Relaxed structures from a DFT study of interstitial Ge at the 90° Shockley partial in Ge (Fd-3m)

They can include metastable forms and reference structures, such as a clean host or a free molecule. Learned potentials proposed many of the starting structures, and made any amorphous part.

The defect in the dipole's cell (Ge577, charge +2), relaxed in r2SCAN:
577
Lattice="19.6782 -19.7375 0.0104 21.9969 19.7375 -0.0297 0 0 16.0607" pbc="T T T"
Ge 20.515 -16.857 0.015
Ge 22.799 -16.027 0.014
Ge 22.695 -13.568 0.007
Ge 18.071 -12.729 0.008
Ge 24.974 -12.711 0.003
Ge 11.018 -10.292 0.008
Ge 18.024 -10.26 0.005
Ge 24.932 -10.271 -0.001
Ge 20.343 -9.451 0.003
Ge 20.362 -6.986 0.005
Ge 29.537 -6.282 -0.008
Ge 8.616 -6.152 0.007
Ge 15.727 -6.155 0
Ge 22.682 -6.17 0
Ge 29.581 -3.875 -0.005
Ge 8.53 -3.675 -0.001
Ge 15.825 -3.686 0.004
Ge 22.778 -3.705 0.002
Ge 36.295 -3.738 -0.014
Ge 3.839 -2.886 0.021
Ge 18.193 -2.876 0.003
Ge 25.095 -2.873 -0.01
Ge 31.807 -2.912 -0.007
Ge 18.509 -0.421 0.012
Ge 25.527 -0.432 0.001
Ge 1.152 0.412 0.039
Ge 20.843 0.415 -0.001
Ge 28.285 2.754 -0.001
Ge 7.681 2.913 -0.004
Ge 21.157 2.87 0.005
Ge 14.361 3.019 0.016
Ge 30.717 3.526 0.009
Ge 23.509 3.691 0.006
Ge 37.865 3.726 -0.023
Ge 16.66 3.772 0.004
Ge 30.695 6.041 0
Ge 16.723 6.211 0.002
Ge 23.621 6.155 0.002
Ge 33.027 6.946 -0.018
Ge 19.029 7.011 -0.002
Ge 25.967 6.953 0.006
Ge 25.994 9.427 -0.002
Ge 19.05 9.462 -0.002
Ge 28.328 10.24 0.007
Ge 14.46 10.257 -0.008
Ge 21.356 10.281 -0.007
Ge 14.427 12.689 -0.007
Ge 21.319 12.743 -0.01
Ge 28.297 12.723 -0.006
Ge 16.705 13.547 -0.014
Ge 23.628 13.557 -0.011
Ge 23.529 16.021 -0.012
Ge 18.887 16.851 -0.02
Ge 3.511 -0.419 0.088
Ge 7.956 0.443 0.074
Ge 13.917 0.643 0.277
Ge 11.602 0.649 1.31
Ge 32.625 0.392 1.739
Ge 11.047 3.002 1.843
Ge 12.196 -6.088 1.942
Ge 12.229 -3.583 1.877
Ge 8.724 7.064 1.936
Ge 17.06 -16.84 2.019
Ge 19.357 -16.016 2.023
Ge 19.238 -13.556 2.017
Ge 26.13 -13.529 1.998
Ge 14.573 -12.727 2.016
Ge 21.54 -12.743 2.013
Ge 14.532 -10.252 2.007
Ge 21.489 -10.285 2.01
Ge 28.376 -10.25 1.977
Ge 23.789 -9.467 2.009
Ge 30.694 -9.495 1.998
Ge 9.845 -9.446 2.02
Ge 16.861 -9.436 2.017
Ge 30.672 -7.076 1.997
Ge 16.878 -6.964 2.021
Ge 23.794 -7.021 2.009
Ge 9.845 -6.936 2.01
Ge 19.216 -6.161 2.015
Ge 26.095 -6.23 1.994
Ge 32.959 -6.247 2.007
Ge 26.128 -3.794 1.992
Ge 32.913 -3.818 1.969
Ge 5.04 -3.699 2.034
Ge 19.315 -3.694 2.024
Ge 28.429 -3.091 1.991
Ge 21.659 -2.876 2.013
Ge 35.154 -2.916 1.993
Ge 7.361 -2.834 2.043
Ge 14.668 -2.818 1.988
Ge 34.909 -0.453 1.957
Ge 21.932 -0.418 2.012
Ge 17.478 0.424 2.04
Ge 24.292 0.396 1.962
Ge 39.386 0.432 1.993
Ge 24.667 2.845 2.001
Ge 32.034 2.779 2.005
Ge 4.276 2.883 2.016
Ge 17.719 2.883 2.014
Ge 27.077 3.61 1.988
Ge 20.041 3.704 2.01
Ge 34.341 3.698 1.99
Ge 6.522 3.764 1.981
Ge 13.277 3.899 1.996
Ge 27.149 6.097 1.998
Ge 20.152 6.166 2.006
Ge 34.249 6.164 1.99
Ge 13.303 6.305 2.006
Ge 29.518 6.876 2.015
Ge 15.609 7.05 2.007
Ge 22.474 6.988 2.004
Ge 29.524 9.394 2.006
Ge 15.606 9.483 2.009
Ge 22.508 9.453 2.002
Ge 17.904 10.291 2
Ge 24.832 10.267 2
Ge 17.86 12.74 1.993
Ge 24.804 12.738 1.999
Ge 20.154 13.563 1.994
Ge 27.125 13.567 2
Ge 20.048 16.02 1.985
Ge 22.337 16.847 1.99
Ge 22.03 19.314 2.002
Ge 28.87 -0.707 2.077
Ge 15.168 -0.386 2.085
Ge 4.684 0.43 2.092
Ge 7.094 -0.362 2.2
Ge 31.094 -0.695 3.204
Ge 11.74 -0.361 3.608
Ge 11.128 -2.77 3.911
Ge 9.897 3.853 3.865
Ge 9.879 6.278 3.922
Ge 20.523 -16.851 4.033
Ge 22.805 -16.016 4.033
Ge 22.695 -13.562 4.023
Ge 15.76 -13.549 4.025
Ge 18.075 -12.733 4.027
Ge 24.984 -12.736 4.016
Ge 11.009 -10.307 4.026
Ge 18.028 -10.267 4.022
Ge 24.933 -10.291 4.014
Ge 20.345 -9.457 4.019
Ge 27.227 -9.477 3.995
Ge 13.338 -9.429 4.007
Ge 27.211 -7.051 4.006
Ge 20.364 -6.993 4.021
Ge 13.346 -6.926 3.986
Ge 29.527 -6.328 4.016
Ge 22.68 -6.174 4.016
Ge 8.686 -6.066 4.028
Ge 15.705 -6.131 4.026
Ge 29.507 -3.925 4
Ge 22.775 -3.713 4.022
Ge 36.31 -3.734 3.995
Ge 15.775 -3.65 4.037
Ge 8.672 -3.544 4.023
Ge 31.736 -3.013 3.952
Ge 3.81 -2.894 4.03
Ge 18.164 -2.864 4.031
Ge 25.094 -2.905 4.011
Ge 3.486 -0.427 4.039
Ge 25.316 -0.445 3.995
Ge 38.3 -0.412 4.007
Ge 27.65 0.311 3.952
Ge 1.16 0.421 4.019
Ge 20.831 0.416 4.043
Ge 35.965 0.442 3.956
Ge 28.201 2.739 4.012
Ge 14.297 2.908 3.979
Ge 21.163 2.871 4.016
Ge 35.563 2.891 3.996
Ge 7.632 3.015 4.015
Ge 30.699 3.419 4.039
Ge 16.607 3.716 4.014
Ge 23.515 3.691 4
Ge 37.874 3.725 4.004
Ge 30.688 5.981 4.028
Ge 16.702 6.173 4.01
Ge 23.631 6.161 4.006
Ge 33.017 6.923 4.001
Ge 19.013 6.987 4.008
Ge 25.98 6.961 3.995
Ge 12.169 7.072 4.011
Ge 19.04 9.444 4.002
Ge 26.013 9.444 4
Ge 12.156 9.491 4.013
Ge 14.457 10.29 4.015
Ge 21.347 10.269 4.006
Ge 28.352 10.272 4
Ge 14.424 12.727 4.017
Ge 21.31 12.731 4
Ge 28.346 12.774 3.999
Ge 23.617 13.547 4.002
Ge 16.711 13.553 3.999
Ge 23.508 16.009 3.998
Ge 18.9 16.856 3.995
Ge 18.471 -0.408 4.093
Ge 14.032 0.445 4.065
Ge 8.058 0.626 4.301
Ge 10.365 0.637 5.345
Ge 30.873 -0.271 5.497
Ge 10.932 2.979 5.871
Ge 17.056 -16.849 6.048
Ge 19.355 -16.021 6.046
Ge 19.239 -13.559 6.039
Ge 26.13 -13.512 6.039
Ge 14.565 -12.736 6.03
Ge 21.542 -12.742 6.035
Ge 14.527 -10.259 6.015
Ge 21.491 -10.282 6.031
Ge 28.387 -10.256 5.997
Ge 9.84 -9.453 6.032
Ge 23.794 -9.462 6.022
Ge 30.692 -9.462 6.029
Ge 16.858 -9.446 6.026
Ge 16.879 -6.977 6.024
Ge 23.799 -7.013 6.027
Ge 30.675 -7.04 6.037
Ge 9.842 -6.947 6.033
Ge 19.217 -6.17 6.025
Ge 26.104 -6.216 6.018
Ge 32.946 -6.175 6.018
Ge 12.188 -6.096 6.009
Ge 26.151 -3.778 6.03
Ge 5.022 -3.72 6.026
Ge 19.319 -3.706 6.029
Ge 32.899 -3.717 6.024
Ge 12.214 -3.593 5.986
Ge 28.468 -3.062 6.025
Ge 21.659 -2.88 6.027
Ge 35.17 -2.915 5.999
Ge 7.324 -2.829 6.019
Ge 28.564 -0.622 6.016
Ge 34.957 -0.452 5.97
Ge 21.944 -0.423 6.036
Ge 24.268 0.415 6.016
Ge 39.434 0.429 6.002
Ge 4.282 2.897 6.03
Ge 17.705 2.877 6.026
Ge 24.638 2.863 6.015
Ge 27.026 3.649 5.993
Ge 13.241 3.742 5.996
Ge 20.037 3.697 6.019
Ge 34.353 3.681 6.027
Ge 6.534 3.788 6.044
Ge 27.129 6.125 6.006
Ge 13.275 6.188 6.002
Ge 20.15 6.163 6.017
Ge 34.239 6.155 6.015
Ge 29.492 6.908 6.002
Ge 8.741 7.047 5.956
Ge 15.577 7.004 6.013
Ge 22.476 6.978 6.013
Ge 22.507 9.444 6.011
Ge 29.512 9.412 6.003
Ge 15.592 9.45 6.013
Ge 17.897 10.261 6.006
Ge 24.832 10.252 6.008
Ge 17.864 12.71 5.995
Ge 24.797 12.723 6.006
Ge 27.116 13.548 6.004
Ge 20.155 13.553 6.007
Ge 20.059 16.013 6.001
Ge 22.349 16.845 6.009
Ge 22.092 19.32 6.017
Ge 14.622 -2.817 6.07
Ge 6.813 -0.389 6.129
Ge 4.513 0.426 6.071
Ge 17.303 0.432 6.104
Ge 32.01 2.818 6.139
Ge 14.883 -0.348 6.207
Ge 32.776 0.469 6.677
Ge 10.232 -0.394 7.622
Ge 10.85 -2.807 7.918
Ge 9.9 3.839 7.911
Ge 22.811 -16.018 8.049
Ge 15.742 -13.564 8.044
Ge 22.707 -13.557 8.041
Ge 18.06 -12.738 8.044
Ge 24.986 -12.693 8.037
Ge 11.006 -10.303 8.044
Ge 18.018 -10.27 8.04
Ge 24.95 -10.248 8.032
Ge 13.341 -9.458 8.024
Ge 20.338 -9.454 8.037
Ge 27.253 -9.432 8.006
Ge 13.37 -6.969 8.001
Ge 20.358 -6.989 8.04
Ge 27.265 -6.99 8.024
Ge 8.614 -6.152 8.036
Ge 15.721 -6.161 8.033
Ge 22.678 -6.17 8.035
Ge 29.577 -6.192 8.041
Ge 36.318 -3.789 7.994
Ge 8.528 -3.675 8.028
Ge 15.821 -3.69 8.037
Ge 22.772 -3.707 8.042
Ge 18.188 -2.879 8.036
Ge 25.095 -2.887 8.037
Ge 18.508 -0.424 8.046
Ge 25.336 -0.427 8.033
Ge 38.361 -0.432 8.007
Ge 20.84 0.417 8.035
Ge 27.672 0.386 8.033
Ge 36.046 0.365 7.987
Ge 28.16 2.82 8.012
Ge 35.54 2.812 8.042
Ge 7.684 2.913 8.026
Ge 21.156 2.871 8.033
Ge 14.365 3.017 8.044
Ge 23.507 3.693 8.029
Ge 37.844 3.706 8.03
Ge 16.664 3.772 8.03
Ge 30.644 6.082 8.025
Ge 16.726 6.213 8.024
Ge 23.621 6.157 8.027
Ge 9.872 6.261 7.963
Ge 32.997 6.928 8.019
Ge 12.173 7.035 8.003
Ge 19.033 7.011 8.024
Ge 25.968 6.951 8.022
Ge 25.993 9.425 8.02
Ge 12.162 9.456 8.006
Ge 19.051 9.464 8.02
Ge 28.328 10.234 8.018
Ge 14.453 10.282 8.01
Ge 21.36 10.276 8.019
Ge 14.418 12.725 8.014
Ge 21.32 12.736 8.016
Ge 28.297 12.718 8.014
Ge 16.72 13.514 7.997
Ge 23.63 13.551 8.017
Ge 23.529 16.014 8.017
Ge 18.899 16.835 8.004
Ge 20.531 -16.854 8.052
Ge 29.618 -3.743 8.069
Ge 3.84 -2.89 8.051
Ge 31.926 -2.937 8.134
Ge 3.527 -0.421 8.124
Ge 1.179 0.416 8.083
Ge 7.955 0.444 8.105
Ge 30.595 3.583 8.051
Ge 13.922 0.642 8.307
Ge 32.554 -0.643 8.84
Ge 11.605 0.647 9.337
Ge 12.228 -3.581 9.906
Ge 34.844 -0.642 9.859
Ge 11.05 3 9.871
Ge 19.242 -13.556 10.047
Ge 26.132 -13.53 10.028
Ge 14.508 -12.797 10.047
Ge 21.545 -12.734 10.044
Ge 14.499 -10.3 10.039
Ge 21.5 -10.274 10.04
Ge 28.377 -10.252 10.009
Ge 16.836 -9.466 10.048
Ge 30.692 -9.501 10.022
Ge 23.803 -9.443 10.04
Ge 30.679 -7.084 10.028
Ge 23.821 -6.989 10.04
Ge 9.843 -6.931 10.04
Ge 19.204 -6.172 10.048
Ge 26.129 -6.175 10.03
Ge 12.194 -6.085 9.973
Ge 26.208 -3.721 10.039
Ge 35.234 -3.041 10.038
Ge 14.668 -2.816 10.02
Ge 28.718 -0.463 10.028
Ge 39.399 0.418 10.031
Ge 4.282 2.882 10.048
Ge 17.724 2.886 10.043
Ge 24.643 2.863 10.044
Ge 34.178 3.522 10.027
Ge 20.048 3.707 10.045
Ge 6.526 3.764 10.012
Ge 13.28 3.895 10.023
Ge 34.164 6.047 10.021
Ge 27.129 6.129 10.04
Ge 20.154 6.169 10.037
Ge 13.307 6.299 10.033
Ge 15.611 7.049 10.026
Ge 22.479 6.984 10.037
Ge 8.725 7.063 9.966
Ge 22.508 9.45 10.033
Ge 29.51 9.423 10.034
Ge 15.608 9.483 10.023
Ge 17.907 10.285 10.027
Ge 24.835 10.259 10.032
Ge 17.863 12.731 10.025
Ge 24.803 12.731 10.03
Ge 20.157 13.553 10.023
Ge 27.125 13.559 10.028
Ge 20.049 16.007 10.017
Ge 22.337 16.839 10.02
Ge 22.041 19.307 10.036
Ge 17.066 -16.855 10.052
Ge 19.36 -16.016 10.054
Ge 9.839 -9.439 10.051
Ge 16.864 -6.985 10.053
Ge 32.973 -6.301 10.08
Ge 32.967 -3.888 10.11
Ge 5.04 -3.706 10.064
Ge 19.307 -3.702 10.057
Ge 21.65 -2.878 10.05
Ge 28.518 -2.925 10.07
Ge 7.359 -2.836 10.074
Ge 15.172 -0.385 10.118
Ge 21.909 -0.417 10.065
Ge 4.69 0.428 10.13
Ge 17.483 0.426 10.076
Ge 24.256 0.415 10.055
Ge 31.698 2.779 10.111
Ge 27.038 3.653 10.052
Ge 29.49 6.925 10.053
Ge 7.097 -0.364 10.233
Ge 30.999 0.396 10.319
Ge 11.74 -0.36 11.637
Ge 11.127 -2.768 11.94
Ge 35.834 0.356 11.927
Ge 9.898 3.847 11.893
Ge 9.879 6.27 11.949
Ge 15.738 -13.579 12.046
Ge 18.057 -12.749 12.05
Ge 24.985 -12.734 12.044
Ge 18.021 -10.28 12.049
Ge 24.937 -10.287 12.042
Ge 20.34 -9.46 12.046
Ge 27.229 -9.47 12.022
Ge 13.334 -9.428 12.035
Ge 20.366 -6.995 12.048
Ge 27.222 -7.041 12.035
Ge 13.346 -6.925 12.014
Ge 29.533 -6.311 12.026
Ge 22.684 -6.167 12.045
Ge 29.558 -3.906 12.046
Ge 22.786 -3.707 12.049
Ge 25.106 -2.883 12.045
Ge 38.224 -0.434 11.987
Ge 35.511 2.826 12.006
Ge 14.299 2.909 12.01
Ge 7.633 3.01 12.045
Ge 16.609 3.718 12.042
Ge 37.83 3.689 12.012
Ge 16.703 6.175 12.036
Ge 23.631 6.162 12.049
Ge 33.004 6.928 12.034
Ge 19.014 6.991 12.041
Ge 12.169 7.061 12.036
Ge 19.037 9.448 12.039
Ge 26.011 9.446 12.043
Ge 12.158 9.476 12.035
Ge 14.469 10.244 12.047
Ge 21.347 10.267 12.039
Ge 28.349 10.278 12.043
Ge 21.308 12.729 12.035
Ge 28.344 12.777 12.035
Ge 16.721 13.52 12.048
Ge 23.616 13.543 12.034
Ge 23.505 16.004 12.03
Ge 18.906 16.844 12.029
Ge 20.528 -16.855 12.06
Ge 22.808 -16.017 12.061
Ge 22.697 -13.562 12.051
Ge 11.009 -10.303 12.051
Ge 8.684 -6.064 12.059
Ge 15.703 -6.131 12.056
Ge 36.334 -3.778 12.077
Ge 15.774 -3.649 12.067
Ge 8.671 -3.543 12.054
Ge 31.798 -3.014 12.093
Ge 3.808 -2.9 12.061
Ge 18.162 -2.862 12.063
Ge 3.484 -0.432 12.073
Ge 18.472 -0.405 12.134
Ge 25.358 -0.426 12.06
Ge 1.156 0.416 12.056
Ge 14.031 0.447 12.095
Ge 20.834 0.419 12.1
Ge 27.696 0.351 12.08
Ge 28.172 2.795 12.079
Ge 21.166 2.874 12.058
Ge 30.602 3.6 12.142
Ge 23.52 3.694 12.06
Ge 30.648 6.091 12.088
Ge 25.979 6.965 12.053
Ge 14.446 12.665 12.066
Ge 8.059 0.622 12.334
Ge 31.249 -0.649 12.502
Ge 10.366 0.635 13.377
Ge 29.038 -0.665 13.879
Ge 10.931 2.977 13.902
Ge 14.531 -10.255 14.039
Ge 28.381 -10.27 14.022
Ge 23.793 -9.461 14.048
Ge 30.686 -9.483 14.046
Ge 30.67 -7.069 14.047
Ge 26.109 -6.2 14.041
Ge 12.189 -6.092 14.037
Ge 12.215 -3.591 14.015
Ge 28.486 -3.039 14.044
Ge 35.137 -2.928 14.044
Ge 34.902 -0.463 14.012
Ge 39.362 0.414 14.006
Ge 13.239 3.742 14.027
Ge 34.332 3.688 14.029
Ge 13.273 6.188 14.033
Ge 34.248 6.157 14.033
Ge 8.737 7.036 13.982
Ge 15.58 6.99 14.047
Ge 22.504 9.447 14.048
Ge 24.829 10.256 14.048
Ge 24.795 12.725 14.041
Ge 27.115 13.548 14.041
Ge 20.153 13.557 14.043
Ge 20.057 16.019 14.042
Ge 22.347 16.846 14.042
Ge 22.046 19.317 14.034
Ge 17.042 -16.856 14.054
Ge 19.344 -16.028 14.062
Ge 19.233 -13.564 14.06
Ge 26.126 -13.519 14.066
Ge 14.567 -12.731 14.05
Ge 21.537 -12.745 14.059
Ge 21.491 -10.284 14.057
Ge 9.842 -9.447 14.062
Ge 16.861 -9.443 14.052
Ge 16.883 -6.974 14.051
Ge 23.806 -7.009 14.052
Ge 9.844 -6.943 14.061
Ge 32.96 -6.259 14.062
Ge 19.221 -6.167 14.052
Ge 26.172 -3.757 14.053
Ge 32.901 -3.838 14.088
Ge 5.021 -3.721 14.059
Ge 19.324 -3.703 14.055
Ge 21.665 -2.875 14.054
Ge 7.323 -2.83 14.05
Ge 14.622 -2.814 14.099
Ge 21.981 -0.422 14.081
Ge 4.511 0.423 14.101
Ge 17.296 0.435 14.136
Ge 24.325 0.4 14.096
Ge 32.629 0.392 14.132
Ge 32.021 2.796 14.062
Ge 4.279 2.892 14.059
Ge 17.702 2.882 14.059
Ge 24.659 2.854 14.073
Ge 27.05 3.64 14.092
Ge 20.034 3.7 14.056
Ge 6.531 3.783 14.072
Ge 27.135 6.121 14.069
Ge 20.147 6.165 14.052
Ge 29.487 6.94 14.084
Ge 22.473 6.981 14.052
Ge 15.598 9.43 14.053
Ge 29.509 9.432 14.059
Ge 17.896 10.261 14.05
Ge 17.864 12.711 14.053
Ge 6.812 -0.392 14.161
Ge 14.878 -0.345 14.238
Ge 10.232 -0.394 15.654
Ge 10.851 -2.808 15.948
Ge 31.312 -0.485 15.948
Ge 9.898 3.838 15.941
Ge 27.232 -9.466 16.029
Ge 13.353 -9.447 16.05
Ge 13.376 -6.961 16.028
Ge 27.228 -7.036 16.044
Ge 38.306 -0.417 16.04
Ge 28.022 0.265 15.996
Ge 35.987 0.418 16.011
Ge 35.561 2.874 16.037
Ge 9.869 6.261 15.993
Ge 12.169 7.037 16.035
Ge 12.157 9.459 16.036
Ge 15.756 -13.544 16.064
